Relaxed structures from a DFT study of CH on Se's site in free-standing monolayer 2H-WSe2

They can include metastable forms and reference structures, such as a clean host or a free molecule. Learned potentials proposed many of the starting structures, and made any amorphous part.

A slab (CHSe71W36, net moment 1 μB), relaxed in rev-vdW-DF2:
109
Lattice="19.8263 0 0 -9.9132 17.1701 0 0 0 19" pbc="T T F"
Se 0.002 1.907 7.502
Se 3.312 1.903 7.666
Se 6.61 1.909 7.713
Se 9.914 1.909 7.726
Se 13.212 1.908 7.708
Se 16.51 1.907 7.654
Se -1.656 4.778 7.658
Se 1.657 4.785 7.653
Se 4.964 4.771 7.702
Se 8.262 4.768 7.728
Se 11.563 4.771 7.727
Se 14.868 4.771 7.707
Se -3.307 7.636 7.708
Se 0.001 7.646 7.692
Se 3.306 7.632 7.713
Se 6.61 7.634 7.726
Se 9.915 7.631 7.733
Se 13.216 7.632 7.727
Se -4.956 10.492 7.726
Se -1.655 10.495 7.719
Se 1.653 10.499 7.717
Se 4.959 10.492 7.725
Se 8.26 10.49 7.726
Se 11.566 10.493 7.729
Se 9.916 13.348 7.704
Se -6.609 13.352 7.712
Se -3.303 13.354 7.721
Se 0.001 13.354 7.722
Se 3.3 13.35 7.716
Se 6.607 13.352 7.712
Se -8.255 16.213 7.667
Se -4.941 16.208 7.69
Se -1.651 16.215 7.72
Se 1.647 16.217 7.718
Se 4.945 16.209 7.693
Se 8.25 16.203 7.65
W 16.535 0.004 9.342
W -0.017 0.089 9.289
W -1.576 2.812 9.285
W 1.569 2.828 9.291
W 0.004 5.715 9.344
W 6.6 0 9.392
W 9.911 -0.001 9.404
W 13.223 0.001 9.389
W 4.935 2.862 9.374
W 8.257 2.857 9.405
W 11.573 2.861 9.404
W 14.888 2.852 9.371
W -3.287 5.713 9.372
W 3.294 5.702 9.372
W 6.602 5.722 9.402
W 9.912 5.721 9.412
W 13.223 5.719 9.402
W -4.952 8.58 9.405
W -1.65 8.577 9.39
W 1.648 8.585 9.389
W 4.951 8.581 9.404
W 8.261 8.585 9.412
W 11.568 8.587 9.412
W -3.304 11.448 9.404
W -0.001 11.445 9.402
W 3.304 11.446 9.402
W -6.607 11.453 9.405
W 6.611 11.453 9.404
W 9.91 11.453 9.402
W -8.268 14.327 9.374
W -4.963 14.317 9.392
W -1.651 14.308 9.403
W 1.654 14.31 9.401
W 4.954 14.311 9.389
W 8.272 14.329 9.371
W -6.602 17.167 9.35
C 0.011 1.905 10.398
Se 3.212 1.912 11.014
Se 16.613 1.912 11.014
Se -1.609 4.686 11.012
Se 1.612 4.695 11.021
Se -8.313 16.296 11.012
Se 8.305 16.288 11.021
Se 6.578 1.909 11.071
Se 9.915 1.907 11.085
Se 13.247 1.906 11.071
Se 4.933 4.756 11.067
Se 8.252 4.764 11.087
Se 11.574 4.766 11.088
Se 14.899 4.753 11.06
Se -3.289 7.607 11.073
Se 0.001 7.599 11.057
Se 3.288 7.604 11.067
Se 6.601 7.628 11.088
Se 9.915 7.631 11.093
Se 13.225 7.625 11.088
Se -4.954 10.492 11.086
Se -1.651 10.482 11.079
Se 1.651 10.486 11.081
Se 4.957 10.493 11.084
Se 8.26 10.501 11.088
Se 11.564 10.504 11.087
Se -6.625 13.38 11.073
Se -3.313 13.362 11.08
Se 0.002 13.354 11.083
Se 3.31 13.359 11.08
Se 6.623 13.382 11.067
Se 9.913 13.383 11.065
Se -4.979 16.23 11.066
Se -1.662 16.219 11.08
Se 1.661 16.221 11.079
Se 4.987 16.233 11.053
H 0.004 1.906 11.498

A slab (CHSe161W81, net moment 1 μB), relaxed in r2SCAN+rVV10:
244
Lattice="29.6926 0 0 -14.8463 25.7145 0 0 0 19" pbc="T T F"
Se 0.001 1.905 7.518
Se 3.307 1.901 7.687
Se 6.601 1.905 7.743
Se 23.088 1.905 7.736
Se 26.381 1.904 7.673
Se -1.654 4.771 7.678
Se 1.654 4.78 7.671
Se 4.957 4.765 7.727
Se 24.74 4.765 7.732
Se -3.302 7.625 7.736
Se 0 7.636 7.719
Se 3.301 7.622 7.742
Se -11.546 21.902 7.741
Se 11.545 21.901 7.741
Se 14.848 21.897 7.728
Se 13.184 24.748 7.668
Se -13.191 24.759 7.689
Se -9.88 24.752 7.716
Se 9.884 24.755 7.72
Se 9.9 1.905 7.769
Se 13.197 1.905 7.783
Se 16.495 1.906 7.782
Se 19.794 1.905 7.771
Se 8.251 4.761 7.765
Se 11.548 4.763 7.781
Se 14.847 4.762 7.786
Se 18.144 4.762 7.78
Se 21.441 4.763 7.762
Se 6.601 7.623 7.762
Se 9.9 7.62 7.779
Se 13.197 7.619 7.788
Se 16.496 7.62 7.788
Se 19.795 7.62 7.781
Se 23.092 7.621 7.763
Se -4.95 10.477 7.771
Se -1.652 10.483 7.758
Se 1.651 10.485 7.755
Se 4.951 10.478 7.769
Se 8.249 10.477 7.781
Se 11.548 10.477 7.788
Se 14.847 10.476 7.79
Se 18.145 10.476 7.788
Se 21.444 10.478 7.781
Se -6.599 13.333 7.783
Se -3.301 13.337 7.776
Se 0 13.338 7.773
Se 3.3 13.336 7.776
Se 6.599 13.334 7.781
Se 9.898 13.333 7.785
Se 13.197 13.332 7.787
Se 16.496 13.333 7.788
Se 19.795 13.333 7.787
Se -8.248 16.191 7.783
Se -4.949 16.191 7.783
Se -1.65 16.192 7.782
Se 1.649 16.193 7.781
Se 4.949 16.19 7.781
Se 8.248 16.189 7.781
Se 11.547 16.19 7.781
Se 14.847 16.189 7.779
Se 18.146 16.189 7.781
Se -9.896 19.046 7.77
Se -6.597 19.046 7.778
Se -3.299 19.048 7.782
Se 0 19.048 7.783
Se 3.297 19.047 7.78
Se 6.596 19.046 7.776
Se 9.897 19.046 7.769
Se 13.195 19.043 7.761
Se 16.498 19.046 7.766
Se -8.244 21.901 7.762
Se -4.945 21.903 7.774
Se -1.649 21.904 7.782
Se 1.648 21.905 7.781
Se 4.945 21.903 7.773
Se 8.241 21.899 7.754
Se -6.592 24.76 7.761
Se -3.297 24.762 7.778
Se 0 24.762 7.782
Se 3.295 24.762 7.775
Se 6.591 24.76 7.756
W 26.41 0.005 9.347
W -0.022 0.089 9.29
W -1.573 2.807 9.286
W 1.563 2.828 9.292
W 0.005 5.702 9.349
W 3.306 -0.002 9.356
W 6.585 0 9.407
W 9.892 0.002 9.435
W 13.196 -0.001 9.446
W 16.498 0 9.446
W 19.799 -0.001 9.433
W 23.102 0.003 9.403
W 24.765 2.847 9.378
W 4.925 2.859 9.382
W 8.238 2.852 9.425
W 11.541 2.856 9.444
W 14.846 2.856 9.449
W 18.15 2.856 9.443
W 21.459 2.856 9.423
W -3.28 5.703 9.379
W 3.287 5.689 9.379
W 6.586 5.711 9.417
W 9.892 5.713 9.44
W 19.801 5.71 9.44
W 23.102 5.709 9.417
W -4.939 8.56 9.424
W -1.648 8.56 9.404
W 1.643 8.568 9.403
W 4.943 8.564 9.423
W 8.243 8.566 9.44
W 21.451 8.569 9.44
W -6.595 11.424 9.443
W -3.297 11.426 9.433
W 0.001 11.423 9.427
W 3.296 11.423 9.432
W 6.594 11.427 9.442
W 9.895 11.428 9.45
W -8.247 14.287 9.449
W -4.948 14.284 9.446
W -1.649 14.283 9.442
W 1.649 14.285 9.442
W 4.948 14.284 9.445
W 8.247 14.286 9.448
W 11.547 14.288 9.45
W -9.9 17.148 9.444
W -6.598 17.144 9.447
W -3.3 17.143 9.447
W 0 17.142 9.447
W 3.3 17.143 9.446
W 6.6 17.145 9.445
W 9.897 17.147 9.442
W 13.198 17.15 9.44
W 16.496 17.148 9.44
W -11.547 20.012 9.425
W -8.252 20.003 9.435
W -4.951 20.002 9.444
W -1.65 20 9.448
W 1.65 20.001 9.447
W 4.949 20.001 9.441
W 8.251 20.006 9.432
W 11.552 20.01 9.422
W 14.842 20.011 9.417
W -13.207 22.876 9.382
W -9.907 22.869 9.407
W -6.6 22.859 9.43
W -3.302 22.858 9.443
W -0.001 22.858 9.447
W 3.301 22.859 9.442
W 6.604 22.86 9.426
W 9.898 22.863 9.402
W 13.21 22.882 9.378
W 13.196 5.712 9.451
W 16.498 5.713 9.451
W 11.544 8.571 9.45
W 14.846 8.57 9.454
W 18.148 8.57 9.451
W 13.197 11.429 9.454
W 16.497 11.429 9.454
W 19.797 11.427 9.451
W 14.845 14.289 9.45
W 18.147 14.288 9.451
C 0.012 1.901 10.392
Se 3.202 1.91 11.002
Se 26.489 1.908 11.003
Se -1.604 4.674 11
Se 1.607 4.684 11.011
Se -13.252 24.845 10.999
Se 9.935 24.783 11.047
Se 13.242 24.837 11.011
Se 6.557 1.907 11.069
Se 9.88 1.905 11.101
Se 13.191 1.904 11.111
Se 16.501 1.905 11.111
Se 19.814 1.904 11.096
Se 23.134 1.904 11.069
Se 4.918 4.745 11.061
Se 24.779 4.742 11.053
Se 8.227 4.755 11.091
Se 11.538 4.76 11.11
Se 14.847 4.76 11.115
Se 18.155 4.758 11.11
Se 21.465 4.755 11.093
Se -3.279 7.585 11.071
Se 0 7.578 11.05
Se 3.279 7.583 11.063
Se 6.582 7.607 11.093
Se 9.888 7.614 11.109
Se 13.193 7.617 11.116
Se 16.499 7.617 11.117
Se 19.806 7.613 11.108
Se 23.111 7.604 11.092
Se -4.939 10.46 11.097
Se -1.645 10.454 11.085
Se 1.645 10.456 11.088
Se 4.94 10.461 11.097
Se 8.24 10.47 11.108
Se 11.543 10.475 11.116
Se 14.847 10.476 11.119
Se 18.149 10.474 11.117
Se 21.452 10.47 11.11
Se -6.595 13.328 11.111
Se -3.296 13.325 11.106
Se 0.001 13.322 11.102
Se 3.296 13.324 11.104
Se 6.595 13.33 11.11
Se 9.896 13.334 11.114
Se 13.196 13.337 11.116
Se 16.496 13.338 11.116
Se 19.797 13.334 11.115
Se -8.251 16.196 11.111
Se -4.949 16.19 11.112
Se -1.65 16.186 11.11
Se 1.65 16.187 11.11
Se 4.95 16.19 11.11
Se 8.25 16.195 11.11
Se 11.549 16.201 11.108
Se 14.846 16.202 11.109
Se 18.143 16.2 11.11
Se -3.303 19.05 11.111
Se 0.001 19.048 11.112
Se 3.302 19.049 11.11
Se -9.906 19.063 11.1
Se -6.605 19.054 11.106
Se 6.605 19.055 11.104
Se 9.906 19.064 11.096
Se 13.199 19.067 11.093
Se 16.491 19.069 11.09
Se -11.569 21.939 11.07
Se -8.265 21.92 11.087
Se -4.958 21.91 11.105
Se -1.653 21.907 11.111
Se 1.653 21.907 11.11
Se 4.96 21.911 11.101
Se 8.263 21.919 11.087
Se 11.567 21.941 11.063
Se 14.846 21.941 11.059
Se -9.927 24.779 11.063
Se -6.619 24.769 11.087
Se -3.308 24.765 11.106
Se 0.001 24.763 11.111
Se 3.308 24.764 11.106
Se 6.62 24.769 11.085
H 0.01 1.899 11.482

A slab (CHSe71W36, charge -1), relaxed in rev-vdW-DF2:
109
Lattice="19.8263 0 0 -9.9132 17.1701 0 0 0 19" pbc="T T F"
Se 0 1.908 7.504
Se 3.315 1.904 7.662
Se 6.611 1.908 7.717
Se 9.913 1.909 7.731
Se 13.215 1.908 7.717
Se 16.511 1.904 7.662
Se -1.655 4.781 7.662
Se 1.654 4.781 7.662
Se 4.959 4.771 7.709
Se 8.262 4.769 7.733
Se 11.564 4.769 7.733
Se 14.867 4.771 7.709
Se -3.305 7.633 7.717
Se 0 7.647 7.696
Se 3.305 7.633 7.717
Se 6.609 7.632 7.733
Se 9.913 7.631 7.739
Se 13.217 7.632 7.733
Se -4.957 10.493 7.731
Se -1.653 10.497 7.725
Se 1.653 10.497 7.725
Se 4.957 10.493 7.731
Se 8.26 10.492 7.733
Se 11.566 10.493 7.733
Se -6.608 13.353 7.716
Se -3.301 13.352 7.725
Se 0 13.355 7.728
Se 3.301 13.352 7.725
Se 6.607 13.353 7.717
Se 9.913 13.352 7.709
Se -8.252 16.209 7.662
Se -4.944 16.209 7.696
Se -1.648 16.215 7.725
Se 1.648 16.215 7.725
Se 4.943 16.209 7.696
Se 8.252 16.209 7.662
W 3.301 0.002 9.348
W 16.525 0.002 9.348
W 0 0.091 9.291
W -1.573 2.816 9.291
W 1.573 2.816 9.291
W 0 5.72 9.348
W 6.602 -0.001 9.394
W 9.913 -0.001 9.408
W 13.224 -0.001 9.395
W 4.936 2.857 9.376
W 8.255 2.858 9.409
W 11.572 2.858 9.409
W 14.891 2.857 9.376
W -3.29 5.708 9.376
W 3.29 5.708 9.376
W 6.601 5.719 9.406
W 9.913 5.721 9.417
W 13.225 5.719 9.406
W -4.95 8.582 9.409
W -1.648 8.581 9.394
W 1.648 8.581 9.394
W 4.95 8.582 9.409
W 8.259 8.586 9.417
W 11.567 8.586 9.417
W -3.304 11.447 9.408
W 0 11.446 9.407
W 3.304 11.447 9.409
W -6.609 11.454 9.409
W 6.608 11.454 9.409
W 9.913 11.456 9.406
W -8.268 14.329 9.376
W -4.959 14.315 9.394
W -1.653 14.309 9.407
W 1.653 14.309 9.407
W 4.958 14.315 9.395
W 8.268 14.329 9.376
C 0 1.908 10.397
Se 3.212 1.912 11.017
Se 16.614 1.912 11.017
Se -1.609 4.688 11.017
Se 1.609 4.688 11.017
Se -8.31 16.294 11.017
Se 8.31 16.294 11.017
Se 6.577 1.907 11.074
Se 9.913 1.907 11.089
Se 13.249 1.907 11.074
Se 4.929 4.754 11.067
Se 8.251 4.765 11.091
Se 11.575 4.765 11.091
Se 14.897 4.754 11.067
Se -3.288 7.604 11.074
Se 0 7.6 11.062
Se 3.288 7.604 11.074
Se 6.6 7.626 11.091
Se 9.913 7.631 11.096
Se 13.226 7.626 11.091
Se -4.956 10.494 11.089
Se -1.651 10.483 11.084
Se 1.651 10.483 11.084
Se 4.956 10.494 11.089
Se 8.261 10.504 11.091
Se 11.565 10.504 11.09
Se -6.624 13.382 11.074
Se -3.312 13.361 11.084
Se 0 13.355 11.088
Se 3.312 13.361 11.084
Se 6.624 13.382 11.074
Se 9.913 13.387 11.067
Se -4.984 16.232 11.062
Se -1.661 16.22 11.084
Se 1.661 16.22 11.084
Se 4.984 16.232 11.062
H 0 1.908 11.496

A slab (CHSe161W81, charge -1), relaxed in r2SCAN+rVV10:
244
Lattice="29.6926 0 0 -14.8463 25.7145 0 0 0 19" pbc="T T F"
Se 0 1.905 7.518
Se 3.311 1.901 7.682
Se 6.602 1.904 7.747
Se 23.091 1.904 7.747
Se 26.382 1.901 7.682
Se -1.652 4.774 7.682
Se 1.652 4.774 7.682
Se 4.953 4.764 7.735
Se 24.74 4.764 7.736
Se -3.3 7.623 7.747
Se 0 7.637 7.724
Se 3.3 7.623 7.746
Se -11.545 21.902 7.747
Se 11.544 21.902 7.747
Se 14.846 21.9 7.736
Se -13.187 24.754 7.682
Se -9.882 24.753 7.724
Se 9.882 24.753 7.724
Se 13.187 24.754 7.682
Se 9.899 1.904 7.778
Se 13.197 1.904 7.791
Se 16.495 1.904 7.791
Se 19.793 1.904 7.778
Se 8.25 4.761 7.771
Se 11.548 4.762 7.79
Se 14.846 4.762 7.795
Se 18.145 4.762 7.789
Se 21.443 4.761 7.771
Se 6.599 7.621 7.771
Se 9.898 7.619 7.789
Se 13.197 7.619 7.797
Se 16.496 7.619 7.797
Se 19.795 7.619 7.789
Se 23.094 7.621 7.771
Se -4.949 10.478 7.778
Se -1.651 10.485 7.766
Se 1.651 10.485 7.765
Se 4.949 10.478 7.778
Se 8.248 10.477 7.789
Se 11.547 10.476 7.797
Se 14.846 10.476 7.8
Se 18.146 10.476 7.797
Se 21.445 10.477 7.789
Se -6.598 13.334 7.791
Se -3.3 13.337 7.785
Se 0 13.339 7.782
Se 3.3 13.337 7.785
Se 6.598 13.334 7.791
Se 9.897 13.334 7.795
Se 13.196 13.334 7.797
Se 16.496 13.334 7.797
Se 19.795 13.334 7.795
Se -8.247 16.191 7.791
Se -4.948 16.191 7.791
Se -1.649 16.193 7.791
Se 1.649 16.193 7.791
Se 4.948 16.191 7.791
Se 8.247 16.191 7.791
Se 11.546 16.19 7.79
Se 14.846 16.191 7.789
Se 18.146 16.19 7.79
Se -9.896 19.047 7.778
Se -6.596 19.046 7.786
Se -3.297 19.047 7.791
Se 0 19.048 7.793
Se 3.297 19.047 7.791
Se 6.595 19.046 7.785
Se 9.896 19.047 7.778
Se 13.195 19.046 7.771
Se 16.497 19.046 7.771
Se -8.241 21.9 7.766
Se -4.944 21.902 7.782
Se -1.648 21.904 7.791
Se 1.648 21.904 7.791
Se 4.944 21.902 7.782
Se 8.241 21.9 7.766
Se -6.59 24.759 7.766
Se -3.296 24.761 7.785
Se 0 24.761 7.791
Se 3.296 24.761 7.785
Se 6.59 24.759 7.766
W 0 0.093 9.292
W -1.569 2.811 9.292
W 1.569 2.811 9.292
W 3.294 0.003 9.354
W 6.589 -0.001 9.41
W 9.893 -0.001 9.441
W 19.799 -0.001 9.441
W 23.104 -0.001 9.41
W 26.399 0.003 9.354
W 4.924 2.853 9.385
W 8.235 2.853 9.431
W 21.457 2.853 9.43
W 24.768 2.853 9.385
W -3.283 5.696 9.385
W 0 5.708 9.354
W 3.283 5.696 9.385
W 6.587 5.708 9.424
W 9.891 5.711 9.448
W 19.802 5.711 9.448
W 23.106 5.708 9.424
W -4.939 8.563 9.43
W -1.644 8.564 9.41
W 1.644 8.564 9.41
W 4.939 8.563 9.43
W 8.241 8.568 9.448
W 21.451 8.568 9.448
W -3.296 11.425 9.441
W 0 11.426 9.436
W 3.296 11.425 9.441
W 13.197 17.151 9.448
W 16.496 17.151 9.448
W -11.55 20.013 9.431
W -8.25 20.005 9.441
W 8.249 20.005 9.441
W 11.55 20.013 9.431
W 14.846 20.014 9.424
W -13.205 22.881 9.385
W -9.902 22.866 9.41
W -6.601 22.859 9.436
W 6.601 22.859 9.436
W 9.902 22.866 9.41
W 13.205 22.881 9.385
W 13.195 -0.001 9.454
W 16.497 -0.001 9.454
W 11.542 2.855 9.451
W 14.846 2.856 9.457
W 18.151 2.855 9.451
W 13.195 5.712 9.459
W 16.498 5.712 9.459
W 11.544 8.57 9.459
W 14.846 8.57 9.463
W 18.149 8.57 9.459
W -6.594 11.425 9.451
W 6.594 11.425 9.451
W 9.894 11.428 9.459
W 13.196 11.429 9.463
W 16.497 11.429 9.463
W 19.798 11.428 9.459
W -8.247 14.287 9.457
W -4.947 14.285 9.454
W -1.649 14.285 9.451
W 1.649 14.285 9.451
W 4.947 14.285 9.454
W 8.246 14.287 9.457
W 11.546 14.289 9.459
W 14.846 14.29 9.459
W 18.146 14.289 9.459
W -9.898 17.149 9.451
W -6.598 17.145 9.454
W -3.299 17.143 9.456
W 0 17.143 9.457
W 3.299 17.143 9.456
W 6.598 17.145 9.454
W 9.898 17.149 9.451
W -4.95 20.001 9.451
W -1.65 20 9.457
W 1.65 20 9.457
W 4.949 20.001 9.451
W -3.301 22.857 9.451
W 0 22.857 9.456
W 3.301 22.857 9.451
C 0 1.905 10.392
Se 3.201 1.908 11.007
Se 26.491 1.908 11.007
Se -1.604 4.676 11.007
Se 1.604 4.676 11.007
Se -13.249 24.845 11.007
Se 13.249 24.845 11.007
Se 6.555 1.904 11.073
Se 9.878 1.904 11.105
Se 13.191 1.904 11.119
Se 16.502 1.904 11.119
Se 19.815 1.904 11.105
Se 23.137 1.904 11.073
Se 4.913 4.742 11.063
Se 24.779 4.742 11.063
Se 8.225 4.754 11.098
Se 11.537 4.758 11.117
Se 14.846 4.759 11.123
Se 18.156 4.758 11.117
Se 21.467 4.754 11.098
Se -3.277 7.582 11.073
Se 0 7.579 11.058
Se 3.277 7.582 11.073
Se 6.58 7.604 11.098
Se 9.886 7.613 11.116
Se 13.193 7.616 11.124
Se 16.5 7.616 11.124
Se 19.806 7.613 11.116
Se 23.113 7.604 11.098
Se -4.938 10.46 11.105
Se -1.645 10.454 11.093
Se 1.645 10.454 11.093
Se 4.938 10.46 11.105
Se 8.239 10.469 11.117
Se 11.543 10.475 11.124
Se 14.846 10.476 11.127
Se 18.15 10.474 11.124
Se 21.453 10.469 11.117
Se -6.595 13.329 11.119
Se -3.296 13.324 11.114
Se 0 13.322 11.111
Se 3.296 13.324 11.113
Se 6.595 13.329 11.118
Se 9.895 13.335 11.122
Se 13.196 13.338 11.124
Se 16.497 13.338 11.124
Se 19.797 13.335 11.123
Se -8.25 16.196 11.119
Se -4.949 16.19 11.12
Se -1.65 16.187 11.12
Se 1.65 16.187 11.12
Se 4.949 16.19 11.12
Se 8.25 16.196 11.118
Se 11.549 16.202 11.117
Se 14.846 16.204 11.116
Se 18.144 16.202 11.117
Se -3.302 19.05 11.12
Se 0 19.048 11.122
Se 3.302 19.05 11.12
Se -9.906 19.065 11.105
Se -6.605 19.055 11.114
Se 6.605 19.055 11.114
Se 9.906 19.065 11.105
Se 13.201 19.072 11.098
Se 16.492 19.072 11.098
Se -11.568 21.943 11.073
Se -8.265 21.92 11.094
Se -4.959 21.911 11.111
Se -1.653 21.907 11.12
Se 1.653 21.907 11.12
Se 4.959 21.911 11.111
Se 8.264 21.92 11.093
Se 11.568 21.943 11.073
Se 14.846 21.946 11.063
Se -9.933 24.782 11.058
Se -6.62 24.769 11.094
Se -3.309 24.764 11.114
Se 0 24.763 11.12
Se 3.309 24.764 11.114
Se 6.62 24.769 11.093
Se 9.932 24.782 11.058
H 0.001 1.904 11.482
